Relaxed structures from a DFT study of the reaction O-TaCl4* + SiH4 → O-TaHCl3* + SiH3Cl (ligand swap with a co-reactant; following O-H* + TaCl5 → O-TaCl4* + HCl; the grafted Ta is bonded to one O and one OH of the surface) on α-cristobalite SiO2(101) with 4.9 single silanols per nm²

They can include metastable forms and reference structures, such as a clean host or a free molecule. Learned potentials proposed many of the starting structures, and made any amorphous part.

A slab (Cl4H19O64Si33Ta), relaxed in r2SCAN+rVV10 with the first 40 atoms held:
121
Lattice="12.8567 0 0 -2.0524 12.6918 0 0 0 27.5" pbc="T T F"
H 7.08 2.814 6
H 3.353 5.987 6
H -0.375 9.16 6
H 8.755 12.333 6
H 1.73 0.184 6.474
H 10.859 3.357 6.474
H 7.132 6.53 6.474
H 3.405 9.703 6.474
O 5.86 1.102 7.332
O 2.133 4.275 7.332
O 11.262 7.448 7.332
O 7.535 10.621 7.332
Si 6.589 2.542 7.355
Si 2.862 5.715 7.355
Si -0.866 8.888 7.355
Si 8.264 12.061 7.355
Si 2.254 0.295 7.843
O 9.267 0.518 7.773
Si 11.383 3.467 7.843
O 5.539 3.691 7.773
Si 7.656 6.64 7.843
O 1.812 6.864 7.773
Si 3.929 9.813 7.843
O 10.941 10.037 7.773
O 0 2.816 7.898
O 9.129 5.989 7.898
O 5.402 9.162 7.898
O 1.675 12.335 7.898
Si 5.232 0.017 8.345
O 2.383 1.84 8.29
Si 1.505 3.19 8.345
O 11.512 5.013 8.29
Si 10.634 6.363 8.345
O 7.785 8.186 8.29
Si 6.907 9.536 8.345
O 4.058 11.358 8.29
O 7.806 2.577 8.414
O 4.078 5.75 8.414
O 0.351 8.923 8.414
O 9.481 12.096 8.414
Si 1.647 8.062 8.846
Si 9.104 1.717 8.862
O 10.407 2.672 8.866
Si 5.376 4.894 8.858
O 6.682 5.845 8.863
O 2.951 9.019 8.865
Si 10.785 11.239 8.854
O -0.775 12.201 8.86
O 5.218 0.669 9.824
O 1.51 3.852 9.809
O 10.628 6.994 9.829
O 6.984 10.176 9.82
O 1.422 7.459 10.323
O 8.905 1.154 10.371
O 5.174 4.356 10.37
O 10.655 10.664 10.359
O 0.024 2.208 11.219
Si 0.814 3.622 11.239
O 5.511 8.486 11.176
Si 6.305 9.896 11.246
Si 4.558 0.453 11.276
O 9.213 5.326 11.287
Si 9.975 6.76 11.284
O 1.689 11.747 11.276
O 5.254 11.094 11.534
O -0.201 4.83 11.57
O 8.954 7.968 11.624
O 3.585 1.676 11.659
Si 1.911 7.686 11.847
Si 9.361 1.335 11.921
Si 5.637 4.567 11.911
Si 11.081 10.917 11.905
O 3.39 7.073 12.05
O 7.101 3.944 12.145
O 10.848 0.765 12.162
O 2.042 9.267 12.153
O -1.669 12.493 12.236
O 9.428 2.891 12.336
O 5.757 6.127 12.322
Si 4.919 7.503 12.319
O -0.312 10.322 12.259
O 5.76 0.399 12.361
Si 12.395 1.168 12.374
O 1.98 3.659 12.352
Si 8.647 4.303 12.42
O 11.147 6.81 12.395
O 7.413 9.91 12.416
Si 1.257 10.649 12.385
Si -0.401 5.933 12.746
Si 4.998 12.196 12.679
O 8.33 0.471 12.849
Si 3.293 2.824 12.774
O 0.884 6.917 12.825
Si 8.777 9.098 12.782
O 9.994 10.159 12.816
O 4.577 3.802 12.865
O 5.119 8.349 13.703
O -0.217 1.863 13.826
O 1.727 11.252 13.838
O 8.818 4.997 13.88
H 5.003 10.385 14.018
O 4.59 11.273 14.027
H 0.69 1.825 14.166
O 2.849 2.189 14.197
H 9.713 5.056 14.239
O -0.724 5.196 14.157
O 8.693 8.433 14.249
H -0.383 4.305 14.294
H 8.375 7.529 14.332
H 4.534 8.141 14.445
H 3.516 1.723 14.724
H -0.917 8.425 14.666
Cl 2.576 8.857 15.326
Cl 5.309 0.822 15.492
Ta 2.727 11.218 15.456
Si 11.434 8.343 16.057
H 10.521 7.185 16.2
H 10.724 9.598 16.399
Cl 0.972 11.45 16.857
H -0.272 8.165 16.977
Cl 4.413 10.846 17.017

A slab (Cl4H19O64Si33Ta), relaxed in r2SCAN+rVV10 with the first 40 atoms held:
121
Lattice="12.8567 0 0 -2.0524 12.6918 0 0 0 27.5" pbc="T T F"
H 7.08 2.814 6
H 3.353 5.987 6
H -0.375 9.16 6
H 8.755 12.333 6
H 1.73 0.184 6.474
H 10.859 3.357 6.474
H 7.132 6.53 6.474
H 3.405 9.703 6.474
O 5.86 1.102 7.332
O 2.133 4.275 7.332
O 11.262 7.448 7.332
O 7.535 10.621 7.332
Si 6.589 2.542 7.355
Si 2.862 5.715 7.355
Si -0.866 8.888 7.355
Si 8.264 12.061 7.355
Si 2.254 0.295 7.843
O 9.267 0.518 7.773
Si 11.383 3.467 7.843
O 5.539 3.691 7.773
Si 7.656 6.64 7.843
O 1.812 6.864 7.773
Si 3.929 9.813 7.843
O 10.941 10.037 7.773
O 0 2.816 7.898
O 9.129 5.989 7.898
O 5.402 9.162 7.898
O 1.675 12.335 7.898
Si 5.232 0.017 8.345
O 2.383 1.84 8.29
Si 1.505 3.19 8.345
O 11.512 5.013 8.29
Si 10.634 6.363 8.345
O 7.785 8.186 8.29
Si 6.907 9.536 8.345
O 4.058 11.358 8.29
O 7.806 2.577 8.414
O 4.078 5.75 8.414
O 0.351 8.923 8.414
O 9.481 12.096 8.414
Si 1.649 8.065 8.842
Si 9.103 1.717 8.862
O 10.407 2.671 8.866
Si 5.375 4.894 8.855
O 6.682 5.843 8.865
O 2.953 9.021 8.864
Si 10.786 11.238 8.856
O -0.775 12.2 8.861
O 5.225 0.678 9.818
O 1.481 3.85 9.813
O 10.654 6.978 9.833
O 6.998 10.172 9.822
O 1.436 7.47 10.324
O 8.894 1.156 10.37
O 5.147 4.361 10.364
O 10.664 10.649 10.358
O 5.557 8.456 11.178
Si 4.576 0.455 11.274
O 0.052 2.213 11.285
Si 0.828 3.634 11.27
O 9.22 5.332 11.314
Si 10.005 6.752 11.29
Si 6.334 9.874 11.251
O 1.709 11.748 11.264
O 5.276 11.062 11.549
O -0.183 4.84 11.63
O 8.99 7.973 11.594
O 3.604 1.668 11.674
Si 1.954 7.702 11.835
Si 9.375 1.319 11.915
Si 5.652 4.541 11.894
Si -1.741 10.9 11.898
O 3.424 7.063 12.023
O 10.857 0.729 12.115
O 7.116 3.896 12.05
O 2.104 9.282 12.146
O -0.273 10.307 12.245
O -1.653 12.473 12.226
O 5.789 0.385 12.344
O 2.03 3.681 12.34
O 5.789 6.096 12.334
Si 4.954 7.475 12.316
Si 12.395 1.139 12.393
O 9.443 2.871 12.353
Si 8.646 4.273 12.408
O 11.165 6.807 12.412
O 7.445 9.888 12.423
Si 1.293 10.651 12.378
Si 5.02 12.181 12.676
Si 3.316 2.823 12.785
Si -0.351 5.972 12.787
O 0.92 6.969 12.825
Si 8.811 9.082 12.768
O 10.051 10.117 12.828
O 8.353 0.449 12.85
O 4.619 3.779 12.874
O 5.135 8.336 13.694
O 1.757 11.266 13.83
O 12.543 1.756 13.881
O 8.861 4.87 13.901
H 4.987 10.36 14.004
O 4.608 11.264 14.029
H 8.583 5.775 14.082
H 0.577 1.922 14.216
O 2.863 2.201 14.207
O 8.626 8.325 14.19
O -0.47 5.346 14.271
H 11.654 4.75 14.451
H 4.611 8.083 14.465
H 3.527 1.742 14.74
H 9.363 8.313 14.81
H -0.593 8.566 14.776
Cl 5.39 0.87 15.425
Cl 2.614 8.912 15.368
Ta 2.77 11.278 15.442
H 10.562 7.433 16.042
Si -0.954 8.082 16.129
H 0.024 7.104 16.642
Cl 1.02 11.588 16.839
Cl 4.432 10.922 17.038
H -1.076 9.235 17.05

A slab (Cl4H19O64Si33Ta), relaxed in r2SCAN+rVV10 with the first 40 atoms held:
121
Lattice="12.8567 0 0 -2.0524 12.6918 0 0 0 27.5" pbc="T T F"
H 7.08 2.814 6
H 3.353 5.987 6
H -0.375 9.16 6
H 8.755 12.333 6
H 1.73 0.184 6.474
H 10.859 3.357 6.474
H 7.132 6.53 6.474
H 3.405 9.703 6.474
O 5.86 1.102 7.332
O 2.133 4.275 7.332
O 11.262 7.448 7.332
O 7.535 10.621 7.332
Si 6.589 2.542 7.355
Si 2.862 5.715 7.355
Si -0.866 8.888 7.355
Si 8.264 12.061 7.355
Si 2.254 0.295 7.843
O 9.267 0.518 7.773
Si 11.383 3.467 7.843
O 5.539 3.691 7.773
Si 7.656 6.64 7.843
O 1.812 6.864 7.773
Si 3.929 9.813 7.843
O 10.941 10.037 7.773
O 0 2.816 7.898
O 9.129 5.989 7.898
O 5.402 9.162 7.898
O 1.675 12.335 7.898
Si 5.232 0.017 8.345
O 2.383 1.84 8.29
Si 1.505 3.19 8.345
O 11.512 5.013 8.29
Si 10.634 6.363 8.345
O 7.785 8.186 8.29
Si 6.907 9.536 8.345
O 4.058 11.358 8.29
O 7.806 2.577 8.414
O 4.078 5.75 8.414
O 0.351 8.923 8.414
O 9.481 12.096 8.414
Si 1.648 8.063 8.844
Si 9.103 1.715 8.862
O 10.406 2.671 8.865
Si 5.375 4.893 8.858
O 6.682 5.844 8.864
O 2.952 9.02 8.865
Si 10.786 11.24 8.852
O -0.775 12.201 8.86
O 5.225 0.675 9.821
O 1.514 3.855 9.808
O 10.618 6.974 9.841
O 6.99 10.185 9.815
O 1.43 7.464 10.324
O 8.906 1.132 10.363
O 5.158 4.356 10.366
O 10.659 10.665 10.358
O 0.01 2.228 11.215
Si 0.818 3.633 11.238
O 5.556 8.476 11.179
Si 6.319 9.902 11.243
Si 4.567 0.459 11.273
Si 9.997 6.769 11.319
O 1.699 11.752 11.267
O 9.228 5.345 11.381
O 5.246 11.08 11.531
O -0.182 4.851 11.571
O 3.59 1.675 11.658
O 8.998 7.998 11.653
Si 1.939 7.696 11.84
Si 9.367 1.319 11.911
Si 5.642 4.552 11.903
Si -1.755 10.938 11.894
O 3.419 7.084 12.03
O 7.099 3.902 12.095
O 2.066 9.279 12.145
O 10.856 0.747 12.151
O -0.298 10.329 12.25
O -1.639 12.516 12.21
O 9.432 2.874 12.313
O 5.771 6.109 12.321
Si 4.952 7.493 12.314
O 5.769 0.399 12.357
Si 12.397 1.174 12.361
O 1.983 3.654 12.352
O 11.187 6.832 12.412
O 7.433 9.951 12.408
Si 1.271 10.655 12.375
Si 8.629 4.274 12.452
Si 5.001 12.188 12.673
O 8.341 0.449 12.844
Si 3.297 2.822 12.774
Si -0.362 5.947 12.757
O 0.92 6.935 12.829
Si 8.795 9.14 12.782
O 10.012 10.206 12.826
O 4.581 3.797 12.866
O 5.136 8.358 13.692
O -0.222 1.858 13.82
O 1.737 11.259 13.83
O 8.7 4.851 13.955
H 4.954 10.346 13.971
O 4.591 11.257 14.02
H 0.685 1.829 14.159
O 2.854 2.183 14.197
O -0.636 5.217 14.177
O 8.662 8.387 14.203
H -0.408 4.286 14.268
H 9.511 5.25 14.284
H 4.613 8.094 14.46
H 3.525 1.726 14.725
H -0.778 8.522 14.688
H 8.589 8.9 15.01
Cl 2.595 8.87 15.327
Ta 2.739 11.228 15.445
Cl 5.336 0.827 15.475
Si 11.486 8.349 16.034
H 10.703 7.095 16.097
H 10.582 9.497 16.313
Cl 0.976 11.476 16.84
Cl 4.417 10.855 17.024
H -0.3 8.326 17.058

A slab (Cl4H19O64Si33Ta), relaxed in r2SCAN+rVV10 with the first 40 atoms held:
121
Lattice="12.8567 0 0 -2.0524 12.6918 0 0 0 27.5" pbc="T T F"
H 7.08 2.814 6
H 3.353 5.987 6
H -0.375 9.16 6
H 8.755 12.333 6
H 1.73 0.184 6.474
H 10.859 3.357 6.474
H 7.132 6.53 6.474
H 3.405 9.703 6.474
O 5.86 1.102 7.332
O 2.133 4.275 7.332
O 11.262 7.448 7.332
O 7.535 10.621 7.332
Si 6.589 2.542 7.355
Si 2.862 5.715 7.355
Si -0.866 8.888 7.355
Si 8.264 12.061 7.355
Si 2.254 0.294 7.843
O 9.266 0.518 7.774
Si 11.383 3.467 7.843
O 5.539 3.691 7.774
Si 7.656 6.64 7.843
O 1.812 6.864 7.774
Si 3.929 9.813 7.843
O 10.942 10.037 7.774
O 0 2.816 7.898
O 9.129 5.989 7.898
O 5.402 9.162 7.898
O 1.675 12.335 7.898
Si 5.232 0.017 8.345
O 2.383 1.84 8.29
Si 1.505 3.19 8.345
O 11.512 5.013 8.29
Si 10.634 6.363 8.345
O 7.785 8.186 8.29
Si 6.907 9.536 8.345
O 4.058 11.358 8.29
O 7.806 2.577 8.414
O 4.078 5.75 8.414
O 0.351 8.923 8.414
O 9.48 12.096 8.414
Si 1.652 8.062 8.847
Si 9.105 1.719 8.857
O 10.407 2.674 8.865
Si 5.375 4.889 8.851
O 6.678 5.845 8.864
O 2.949 9.026 8.863
Si 10.786 11.238 8.855
O -0.776 12.202 8.86
O 5.228 0.684 9.818
O 1.504 3.863 9.805
O 10.609 7.003 9.829
O 6.94 10.188 9.818
O 5.165 4.287 10.334
O 1.483 7.451 10.331
O 8.921 1.146 10.362
O 10.669 10.656 10.36
Si 0.817 3.674 11.246
Si 4.55 0.503 11.264
O 0.022 2.264 11.256
O 9.187 5.4 11.344
Si 9.965 6.821 11.299
O 5.486 8.548 11.254
Si 6.275 9.956 11.263
O 1.679 11.798 11.273
O 3.574 1.728 11.627
O -0.18 4.896 11.573
O 8.969 8.052 11.631
O 5.234 11.169 11.552
Si 9.4 1.374 11.897
Si 5.665 4.532 11.856
Si 1.961 7.715 11.855
Si -1.751 10.938 11.899
O 7.119 3.882 12.084
O 3.428 7.111 12.145
O 2.08 9.31 12.103
O 10.869 0.773 12.162
O 5.819 6.106 12.153
O -1.637 12.521 12.185
O 9.493 2.937 12.262
O 1.994 3.721 12.35
O -0.288 10.345 12.272
O 5.735 0.46 12.371
Si 12.416 1.183 12.38
Si 8.642 4.306 12.417
O 11.157 6.873 12.39
Si 4.988 7.468 12.358
O 7.42 10.017 12.397
Si 1.28 10.674 12.361
Si -0.386 6.006 12.744
Si 5.004 12.3 12.671
O 8.343 0.558 12.844
Si 3.301 2.869 12.757
O 0.898 6.99 12.826
Si 8.768 9.187 12.782
O 10.024 10.201 12.835
O 4.601 3.825 12.853
O 5.362 8.068 13.82
O 1.784 11.259 13.822
O -0.197 1.815 13.856
O 8.722 4.895 13.92
O 4.636 11.49 14.099
H 0.718 1.813 14.174
O 2.855 2.217 14.171
O -0.706 5.298 14.168
H 9.58 5.142 14.281
O 8.619 8.553 14.259
H -0.264 4.474 14.391
H 7.794 8.096 14.456
H 4.65 8.193 14.463
H 5.385 11.184 14.632
H 3.513 1.753 14.712
H -1.059 8.474 14.675
Cl 2.695 8.831 15.229
Ta 2.736 11.187 15.448
Cl 5.12 0.816 15.71
H 10.481 7.023 16.118
Si 11.401 8.182 16.072
H 10.738 9.373 16.654
H -0.239 7.872 16.862
Cl 4.52 10.828 16.941
Cl 0.991 11.196 16.879

A slab (Cl4H15O64Si32Ta), relaxed in r2SCAN+rVV10 with the first 40 atoms held:
116
Lattice="12.8567 0 0 -2.0524 12.6918 0 0 0 27.5" pbc="T T F"
H 7.08 2.814 6
H 3.353 5.987 6
H -0.375 9.16 6
H 8.755 12.333 6
H 1.73 0.184 6.474
H 10.859 3.357 6.474
H 7.132 6.53 6.474
H 3.405 9.703 6.474
O 5.86 1.102 7.332
O 2.133 4.275 7.332
O 11.262 7.448 7.332
O 7.535 10.621 7.332
Si 6.589 2.542 7.355
Si 2.862 5.715 7.355
Si -0.866 8.888 7.355
Si 8.264 12.061 7.355
Si 2.254 0.294 7.843
O 9.266 0.518 7.774
Si 11.383 3.467 7.843
O 5.539 3.691 7.774
Si 7.656 6.64 7.843
O 1.812 6.864 7.774
Si 3.929 9.813 7.843
O 10.942 10.037 7.774
O 0 2.816 7.898
O 9.129 5.989 7.898
O 5.402 9.162 7.898
O 1.675 12.335 7.898
Si 5.232 0.017 8.345
O 2.383 1.84 8.29
Si 1.505 3.19 8.345
O 11.512 5.013 8.29
Si 10.634 6.363 8.345
O 7.785 8.186 8.29
Si 6.907 9.536 8.345
O 4.058 11.358 8.29
O 7.806 2.577 8.414
O 4.078 5.75 8.414
O 0.351 8.923 8.414
O 9.48 12.096 8.414
Si 1.648 8.063 8.848
Si 10.776 11.24 8.843
Si 9.108 1.718 8.854
O 10.408 2.676 8.863
Si 5.377 4.893 8.856
O 6.68 5.847 8.864
O 2.95 9.022 8.867
O -0.77 12.186 8.866
O 5.255 0.635 9.842
O 1.536 3.837 9.819
O 10.643 7.005 9.826
O 6.957 10.164 9.825
O 1.435 7.484 10.341
O 10.539 10.669 10.332
O 8.941 1.131 10.35
O 5.181 4.333 10.359
O 0.152 2.117 11.229
Si 4.652 0.396 11.316
Si 0.894 3.556 11.267
O 9.266 5.326 11.289
Si 10.024 6.755 11.296
O 5.509 8.501 11.258
Si 6.318 9.905 11.277
O 1.817 11.661 11.302
O -0.149 4.73 11.631
O 5.3 11.116 11.602
O 3.627 1.58 11.694
O 9.003 7.946 11.671
Si 11.08 10.842 11.841
Si 9.453 1.336 11.876
Si 5.705 4.519 11.884
Si 1.967 7.623 11.861
O -0.304 10.171 11.942
O 3.448 7.022 12.013
O 10.931 0.719 12.097
O 7.174 3.881 12.056
O 9.562 2.898 12.253
O 5.821 6.075 12.303
O 2.079 9.193 12.282
Si 1.214 10.542 12.278
O -1.59 12.393 12.256
O 5.822 0.382 12.43
Si 12.477 1.082 12.364
O 2.07 3.589 12.372
Si 8.707 4.264 12.384
O 11.225 6.781 12.378
Si 4.971 7.443 12.367
O 7.472 9.916 12.402
O 8.416 0.549 12.835
Si 3.388 2.756 12.791
Si -0.354 5.875 12.764
O 0.954 6.831 12.834
Si 8.804 9.087 12.813
O 10.078 10.084 12.84
Si 5.111 12.222 12.764
O 4.676 3.726 12.851
O -0.168 1.759 13.83
O 1.301 11.171 13.812
O 8.804 4.881 13.876
O 5.165 8.062 13.854
H 4.984 8.996 14.013
O 4.932 11.369 14.136
H 0.727 1.725 14.193
O 2.992 2.139 14.239
H 9.678 5.083 14.23
O -0.706 5.192 14.194
O 8.672 8.477 14.299
H -0.379 4.302 14.359
H 7.87 7.989 14.509
H 3.643 1.656 14.765
H 4.535 11.801 14.901
Cl -0.401 9.224 15.367
Ta 1.09 10.954 15.618
Cl 4.701 0.046 16.053
Cl 2.581 9.562 16.637
Cl -0.516 12.261 16.572

A slab (Cl3H16O64Si32Ta), relaxed in r2SCAN+rVV10 with the first 40 atoms held:
116
Lattice="12.8567 0 0 -2.0524 12.6918 0 0 0 27.5" pbc="T T F"
H 7.08 2.814 6
H 3.353 5.987 6
H -0.375 9.16 6
H 8.755 12.333 6
H 1.73 0.184 6.474
H 10.859 3.357 6.474
H 7.132 6.53 6.474
H 3.405 9.703 6.474
O 5.86 1.102 7.332
O 2.133 4.275 7.332
O 11.262 7.448 7.332
O 7.535 10.621 7.332
Si 6.589 2.542 7.355
Si 2.862 5.715 7.355
Si -0.866 8.888 7.355
Si 8.264 12.061 7.355
Si 2.254 0.294 7.843
O 9.266 0.518 7.774
Si 11.383 3.467 7.843
O 5.539 3.691 7.774
Si 7.656 6.64 7.843
O 1.812 6.864 7.774
Si 3.929 9.813 7.843
O 10.942 10.037 7.774
O 0 2.816 7.898
O 9.129 5.989 7.898
O 5.402 9.162 7.898
O 1.675 12.335 7.898
Si 5.232 0.017 8.345
O 2.383 1.84 8.29
Si 1.505 3.19 8.345
O 11.512 5.013 8.29
Si 10.634 6.363 8.345
O 7.785 8.186 8.29
Si 6.907 9.536 8.345
O 4.058 11.358 8.29
O 7.806 2.577 8.414
O 4.078 5.75 8.414
O 0.351 8.923 8.414
O 9.48 12.096 8.414
Si 1.648 8.064 8.849
Si 10.776 11.239 8.844
Si 9.107 1.718 8.854
O 10.408 2.675 8.863
Si 5.377 4.893 8.856
O 6.68 5.847 8.864
O 2.95 9.021 8.867
O -0.771 12.187 8.866
O 5.255 0.637 9.84
O 1.539 3.838 9.819
O 10.647 7.005 9.825
O 6.952 10.16 9.828
O 1.432 7.489 10.343
O 10.542 10.666 10.332
O 8.938 1.135 10.351
O 5.182 4.33 10.358
O 0.142 2.123 11.222
Si 4.646 0.394 11.311
Si 0.891 3.558 11.264
O 9.257 5.329 11.279
Si 10.02 6.756 11.291
O 5.502 8.502 11.266
Si 6.316 9.902 11.283
O 1.815 11.658 11.293
O -0.147 4.738 11.625
O 5.299 11.115 11.61
O 3.62 1.577 11.69
O 9.001 7.95 11.659
Si 11.08 10.846 11.842
Si 9.45 1.343 11.876
Si 5.701 4.517 11.884
Si 1.959 7.629 11.865
O 3.439 7.021 12.016
O -0.305 10.176 11.954
O 10.925 0.724 12.099
O 7.17 3.884 12.065
O -1.596 12.4 12.246
O 9.56 2.905 12.253
O 5.813 6.073 12.301
O 2.074 9.196 12.292
Si 1.213 10.552 12.289
O 5.818 0.386 12.425
Si 12.472 1.087 12.358
O 2.063 3.584 12.375
Si 8.704 4.271 12.382
O 11.216 6.777 12.378
Si 4.962 7.441 12.371
O 7.469 9.91 12.408
O 8.409 0.56 12.836
Si 3.383 2.751 12.789
O 4.671 3.722 12.848
Si -0.359 5.876 12.762
O 0.943 6.839 12.838
Si 8.807 9.084 12.809
O 10.073 10.09 12.839
Si 5.108 12.23 12.761
O -0.17 1.766 13.823
O 1.308 11.188 13.812
O 8.812 4.899 13.87
O 5.154 8.045 13.863
H 4.992 8.981 14.032
O 4.925 11.384 14.138
H 0.728 1.736 14.181
O 2.993 2.132 14.238
H 9.692 5.081 14.221
O -0.712 5.184 14.188
H -0.386 4.292 14.347
O 8.694 8.457 14.29
H 7.948 7.881 14.478
H 3.644 1.645 14.758
H 4.65 11.849 14.936
Ta 1.369 10.846 15.622
Cl -0.411 9.425 15.66
Cl 4.729 0.057 16.14
Cl 2.878 9.409 16.54
H 0.274 11.805 16.563
